Relaxed surfaces of V2B3 (Cmcm)

Miller indices refer to the conventional cell with roughly a = 3.1 Å, b = 18.4 Å, c = 3.0 Å. A slab's termination, or an adsorbate's site, needn't be the most stable one. Unless it was free, the lattice is the bulk crystal's, which may come from another functional.

A (190) slab (42 B and 28 V atoms), relaxed in r2SCAN:
70
Lattice="2.9695 0 0 0 16.4015 0 0 0 26.4563" pbc="T T F"
B 2.227 12.94 7.417
V 0.742 14.479 7.654
B 0.742 9.071 7.847
B 0.742 12.359 7.91
V 2.227 10.684 8.1
B 2.227 5.157 8.253
B 2.227 8.469 8.288
V 0.742 6.823 8.485
B 0.742 4.571 8.772
V 2.227 2.97 8.855
B 2.227 15.465 8.95
V 0.742 0.715 9.268
B 0.742 11.51 9.516
V 2.227 13.229 9.677
B 0.742 14.959 9.744
B 2.227 7.599 9.921
V 0.742 9.31 10.116
B 2.227 11.027 10.246
V 2.227 5.456 10.427
B 2.227 1.593 10.625
B 0.742 7.063 10.703
V 0.742 3.249 10.882
B 0.742 14.015 11.203
V 2.227 15.748 11.309
B 0.742 1.086 11.41
B 2.227 10.072 11.668
V 0.742 11.804 11.813
B 2.227 13.535 11.927
V 2.227 7.919 12.125
B 2.227 4.12 12.323
B 0.742 9.543 12.429
V 0.742 5.752 12.617
B 0.742 0.127 12.862
V 2.227 1.862 12.977
B 0.742 3.598 13.09
B 2.227 12.576 13.366
V 0.742 14.312 13.479
B 2.227 16.047 13.594
V 2.227 10.422 13.839
B 2.227 6.63 14.027
B 0.742 12.054 14.133
V 0.742 8.255 14.331
B 0.742 2.639 14.529
V 2.227 4.37 14.644
B 0.742 6.102 14.788
B 2.227 15.088 15.047
V 0.742 0.426 15.147
B 2.227 2.159 15.254
V 2.227 12.925 15.574
B 2.227 9.111 15.753
B 0.742 14.581 15.832
V 0.742 10.718 16.029
B 0.742 5.147 16.21
V 2.227 6.863 16.341
B 0.742 8.575 16.535
B 2.227 1.215 16.712
V 0.742 2.944 16.779
B 2.227 4.663 16.94
V 2.227 15.458 17.188
B 0.742 0.709 17.506
V 0.742 13.204 17.602
B 2.227 11.602 17.684
V 2.227 9.351 17.971
B 0.742 7.704 18.169
B 0.742 11.017 18.204
V 0.742 5.49 18.357
B 2.227 3.815 18.546
B 2.227 7.103 18.609
V 2.227 1.695 18.803
B 0.742 3.234 19.039

A (171) slab (42 B and 28 V atoms), relaxed in r2SCAN:
70
Lattice="4.2369 0 0 0.9292 11.7909 0 0 0 26.7006" pbc="T T F"
V 3.651 11.074 7.435
B 1.713 1.106 7.51
B 1.546 11.638 7.687
V 3.772 1.804 8.164
B 1.665 2.564 8.349
B 2.804 3.788 8.325
V 0.624 4.465 8.941
V 1.644 9.784 8.937
B 4.788 11.618 9.147
B 2.747 5.224 9.163
B 3.846 6.54 9.174
B 3.747 10.237 9.359
V 1.673 7.041 9.602
V 1.733 0.498 9.713
B 0.69 2.496 9.913
B 3.862 1.171 10.229
V 2.798 3.151 10.51
V 3.797 8.334 10.483
B 2.701 10.271 10.74
B 1.737 5.202 10.76
B 1.67 8.871 10.947
B 0.685 3.814 11.024
V 3.84 5.7 11.215
V 4.825 10.943 11.318
B 2.828 1.151 11.599
B 2.712 11.602 11.861
V 0.709 1.807 12.14
V 1.704 7.015 12.176
B 3.878 3.864 12.44
B 4.861 8.927 12.358
B 3.825 7.535 12.596
B 2.83 2.48 12.683
V 1.751 4.383 12.866
V 2.747 9.593 12.921
B 1.672 11.605 13.226
B 4.87 10.255 13.474
V 2.865 0.476 13.78
V 3.861 5.687 13.835
B 2.782 7.589 14.017
B 1.787 2.534 14.104
B 0.751 1.142 14.342
B 1.734 6.205 14.261
V 3.908 3.054 14.524
V 0.666 8.263 14.561
B 3.829 10.258 14.84
B 2.784 8.918 15.101
V 1.716 10.917 15.382
V 1.772 4.369 15.485
B 0.69 6.256 15.677
B 3.942 1.199 15.754
B 3.875 4.867 15.941
B 3.84 11.589 15.96
V 1.815 1.736 16.218
V 2.814 6.918 16.191
B 1.75 8.898 16.472
B 0.685 7.573 16.788
V 3.879 9.571 16.988
V 3.939 3.029 17.099
B 2.794 11.624 17.341
B 1.766 3.529 17.527
B 2.865 4.845 17.538
B 1.753 10.242 17.553
V 3.968 0.285 17.763
V 0.751 5.605 17.759
B 2.808 6.281 18.375
B 3.947 7.505 18.352
V 1.84 8.266 18.537
B 4.996 10.222 19.014
B 3.899 8.963 19.191
V 2.89 10.786 19.266

A (1 15 0) slab (60 B and 40 V atoms), relaxed in r2SCAN:
100
Lattice="2.9695 0 0 0 24.45 0 0 0 28.3319" pbc="T T F"
V 0.742 18.885 7.427
B 2.227 17.322 7.503
B 0.742 16.857 8.1
B 2.227 20.103 8.508
V 0.742 21.709 8.539
V 2.227 15.262 8.62
B 0.742 13.632 8.695
B 2.227 13.132 9.245
B 0.742 19.768 9.395
V 0.742 0.063 9.632
B 2.227 22.9 9.615
V 2.227 18.055 9.661
V 0.742 11.561 9.767
B 0.742 16.351 9.846
B 2.227 9.883 9.871
B 0.742 9.416 10.497
B 0.742 22.564 10.496
B 2.227 1.255 10.72
V 0.742 2.863 10.729
B 2.227 16.025 10.658
V 2.227 20.84 10.783
V 2.227 7.868 10.897
V 0.742 14.32 10.872
B 2.227 12.609 11.02
B 0.742 19.131 11.01
B 0.742 0.912 11.589
B 2.227 4.067 11.791
V 0.742 5.75 11.762
B 2.227 18.812 11.812
V 2.227 10.614 11.942
B 0.742 12.242 11.892
V 2.227 23.64 11.882
V 0.742 17.097 12.042
B 0.742 21.926 12.129
B 2.227 15.377 12.242
B 0.742 3.724 12.664
V 0.742 8.554 12.832
B 2.227 6.883 12.912
B 2.227 21.607 12.939
V 2.227 1.999 12.968
V 2.227 13.364 13.117
B 0.742 15.012 13.093
B 0.742 0.276 13.225
V 0.742 19.882 13.175
B 2.227 18.164 13.411
B 0.742 6.543 13.781
V 2.227 4.818 14.038
V 0.742 11.353 14.03
B 2.227 24.41 14.033
B 2.227 9.698 14.066
B 0.742 3.097 14.298
V 2.227 16.153 14.301
B 0.742 17.808 14.266
V 0.742 22.688 14.294
B 2.227 20.963 14.551
B 0.742 9.343 14.921
B 2.227 2.78 15.107
V 2.227 7.624 15.157
B 2.227 12.494 15.239
V 0.742 14.143 15.215
V 0.742 1.057 15.364
B 0.742 5.899 15.393
B 0.742 20.623 15.42
V 2.227 18.952 15.5
B 2.227 23.782 15.668
B 0.742 12.129 16.09
B 2.227 5.581 16.202
V 2.227 10.41 16.29
B 2.227 15.264 16.44
V 0.742 16.893 16.39
V 0.742 3.866 16.45
B 0.742 8.694 16.52
B 0.742 23.439 16.541
V 2.227 21.757 16.57
B 2.227 2.144 16.743
B 2.227 8.375 17.322
B 0.742 14.897 17.312
V 0.742 19.638 17.435
V 0.742 6.667 17.549
V 2.227 13.186 17.46
V 2.227 0.193 17.603
B 0.742 1.801 17.612
B 0.742 11.481 17.674
B 2.227 4.943 17.836
B 2.227 18.09 17.835
B 2.227 11.155 18.485
B 0.742 17.623 18.461
V 2.227 15.945 18.565
V 2.227 2.993 18.7
B 0.742 4.606 18.717
V 0.742 9.451 18.671
B 2.227 7.738 18.937
B 0.742 14.375 19.087
B 2.227 13.874 19.637
V 0.742 12.245 19.711
V 2.227 5.797 19.792
B 0.742 7.403 19.824
B 2.227 10.65 20.232
B 0.742 10.185 20.828
V 2.227 8.621 20.904

A (1 11 0) slab (48 B and 32 V atoms), relaxed in r2SCAN:
80
Lattice="2.9695 0 0 0 18.9827 0 0 0 27.285" pbc="T T F"
B 2.227 15.986 7.427
V 0.742 17.55 7.531
B 0.742 15.458 7.968
B 0.742 12.185 8.194
V 2.227 13.814 8.305
B 2.227 11.626 8.686
B 2.227 18.65 8.747
B 2.227 8.325 8.939
V 0.742 1.26 8.975
V 0.742 10.004 9.026
B 0.742 7.788 9.505
B 0.742 14.757 9.646
B 0.742 18.214 9.585
V 2.227 6.203 9.728
V 2.227 16.476 9.654
B 2.227 2.329 10.165
V 0.742 4 10.341
B 2.227 10.902 10.388
V 0.742 12.621 10.436
B 2.227 14.342 10.416
B 0.742 1.885 10.998
V 2.227 0.142 11.092
V 2.227 8.814 11.079
B 0.742 17.392 11.116
B 0.742 10.437 11.214
B 2.227 4.989 11.616
V 0.742 6.659 11.727
B 2.227 13.515 11.916
V 0.742 15.252 11.911
B 2.227 16.983 11.878
B 0.742 4.551 12.439
B 0.742 1.069 12.549
V 2.227 2.808 12.495
V 2.227 11.414 12.557
B 0.742 13.056 12.72
B 2.227 7.654 13.084
V 0.742 9.304 13.236
B 2.227 0.653 13.317
B 2.227 16.153 13.392
V 0.742 17.893 13.352
V 2.227 5.463 13.933
B 0.742 7.203 13.893
B 0.742 3.721 13.968
V 2.227 14.053 14.049
B 0.742 15.703 14.201
B 2.227 10.301 14.565
B 2.227 3.305 14.736
V 0.742 11.943 14.728
V 0.742 1.566 14.79
B 2.227 18.806 14.846
B 0.742 6.374 15.407
V 2.227 8.105 15.374
B 0.742 9.841 15.369
V 2.227 16.697 15.558
B 0.742 18.368 15.669
B 2.227 12.919 16.071
V 0.742 4.232 16.193
B 2.227 5.965 16.169
V 0.742 14.543 16.206
B 2.227 2.488 16.287
V 2.227 10.736 16.849
V 2.227 0.374 16.944
B 0.742 9.015 16.869
B 0.742 12.455 16.897
B 0.742 2.045 17.12
V 0.742 6.881 17.631
B 2.227 8.599 17.639
V 0.742 17.154 17.557
B 2.227 5.143 17.7
B 2.227 15.569 17.78
V 2.227 3.114 18.31
V 2.227 13.353 18.259
B 0.742 15.031 18.346
B 0.742 4.706 18.538
B 0.742 11.731 18.599
V 0.742 9.543 18.98
B 2.227 11.172 19.091
B 2.227 7.899 19.317
V 2.227 5.807 19.754
B 0.742 7.37 19.858

A (0 12 1) slab (48 B and 32 V atoms), relaxed in r2SCAN:
80
Lattice="3.0221 0 0 1.511 20.038 0 0 0 24.8263" pbc="T T F"
B 3.022 0.887 7.374
B 3.022 2.568 7.458
V 3.022 19.312 7.456
B 3.022 5.984 7.592
V 1.511 4.269 7.687
B 3.022 7.661 7.678
V 1.511 9.396 7.907
B 3.022 11.052 7.865
V 1.511 14.373 7.992
B 3.022 12.851 8.079
B 1.511 18.208 8.601
V 3.022 16.569 8.726
B 1.511 19.953 8.812
V 1.511 1.645 8.925
B 3.022 3.345 8.998
B 3.022 5.068 9.068
V 1.511 6.752 9.152
B 3.022 8.443 9.214
V 1.511 11.817 9.208
B 3.022 10.19 9.393
B 1.511 15.562 9.961
V 3.022 13.95 10.056
B 1.511 17.309 10.116
V 3.022 19.035 10.27
B 3.022 0.706 10.362
B 3.022 2.425 10.457
V 1.511 4.125 10.548
B 3.022 5.836 10.611
B 3.022 7.584 10.748
V 1.511 9.201 10.665
B 1.511 12.906 11.317
V 3.022 11.279 11.426
B 1.511 14.67 11.487
V 3.022 16.39 11.58
B 1.511 18.09 11.685
B 1.511 19.807 11.802
V 1.511 1.489 11.883
B 3.022 3.207 11.993
V 1.511 6.577 12.022
B 3.022 4.955 12.132
B 1.511 10.271 12.695
V 3.022 8.649 12.805
B 1.511 12.019 12.833
V 3.022 13.738 12.943
B 1.511 15.458 13.024
B 1.511 17.174 13.141
V 3.022 18.875 13.247
B 3.022 0.557 13.34
V 1.511 3.947 13.4
B 3.022 2.32 13.509
B 1.511 7.642 14.079
V 3.022 6.025 14.162
B 1.511 9.39 14.215
V 3.022 11.101 14.279
B 1.511 12.802 14.369
B 1.511 14.521 14.464
V 3.022 16.229 14.556
B 1.511 17.955 14.71
V 1.511 1.276 14.77
B 1.511 19.702 14.866
B 1.511 5.037 15.433
V 3.022 3.409 15.619
B 1.511 6.783 15.612
V 3.022 8.474 15.674
B 1.511 10.158 15.758
B 1.511 11.881 15.828
V 3.022 13.581 15.902
B 1.511 15.311 16.014
V 3.022 18.696 16.101
B 1.511 17.056 16.226
B 1.511 2.376 16.747
V 3.022 0.853 16.835
V 3.022 5.831 16.919
B 1.511 4.174 16.961
B 1.511 7.565 17.149
V 3.022 10.958 17.139
B 1.511 9.243 17.234
B 1.511 12.658 17.368
V 3.022 15.952 17.371
B 1.511 14.339 17.452

A (0 10 1) slab (42 B and 28 V atoms), relaxed in r2SCAN:
70
Lattice="3.0221 0 0 1.511 17.4505 0 0 0 24.5433" pbc="T T F"
V 1.511 17.445 7.347
B 3.022 10.709 7.546
B 3.022 14.11 7.481
B 3.022 9.028 7.581
V 1.511 12.458 7.647
B 3.022 15.919 7.563
B 3.022 3.906 7.736
B 3.022 5.586 7.695
V 1.511 7.32 7.798
V 1.511 2.2 7.924
V 1.511 14.969 8.765
B 3.022 11.605 9.02
B 3.022 8.219 9.117
V 1.511 9.91 9.08
B 3.022 13.36 9.07
B 3.022 1.302 9.233
B 3.022 3.059 9.248
V 1.511 4.789 9.239
B 3.022 6.49 9.169
V 3.022 17.157 9.448
V 1.511 12.468 10.413
B 3.022 9.103 10.601
B 3.022 10.86 10.613
B 3.022 3.958 10.736
B 3.022 5.683 10.7
V 1.511 7.388 10.66
B 3.022 0.526 10.82
V 1.511 2.244 10.795
B 1.511 16.21 10.785
V 3.022 14.6 11.018
V 1.511 9.951 11.956
V 1.511 4.86 12.206
B 3.022 6.584 12.174
B 3.022 8.338 12.182
B 3.022 1.432 12.29
B 3.022 3.149 12.253
V 3.022 17.172 12.338
B 1.511 13.694 12.361
B 1.511 15.448 12.369
V 3.022 12.081 12.587
V 1.511 7.432 13.526
V 1.511 2.338 13.748
B 3.022 4.055 13.723
B 3.022 0.623 13.808
B 3.022 5.822 13.758
B 1.511 16.349 13.843
B 1.511 11.172 13.931
B 1.511 12.929 13.942
V 3.022 14.644 13.883
V 3.022 9.563 14.13
V 1.511 4.875 15.095
B 3.022 1.523 15.295
B 3.022 3.279 15.31
V 3.022 17.243 15.304
B 1.511 13.813 15.426
B 1.511 15.542 15.375
B 1.511 8.672 15.473
B 1.511 10.427 15.523
V 3.022 12.122 15.463
V 3.022 7.063 15.779
V 1.511 2.381 16.62
V 3.022 14.712 16.746
B 3.022 0.675 16.807
B 1.511 16.446 16.848
V 3.022 9.574 16.896
B 1.511 6.113 16.981
B 1.511 11.323 16.997
B 1.511 13.004 16.963
B 1.511 7.921 17.062
V 3.022 4.587 17.196
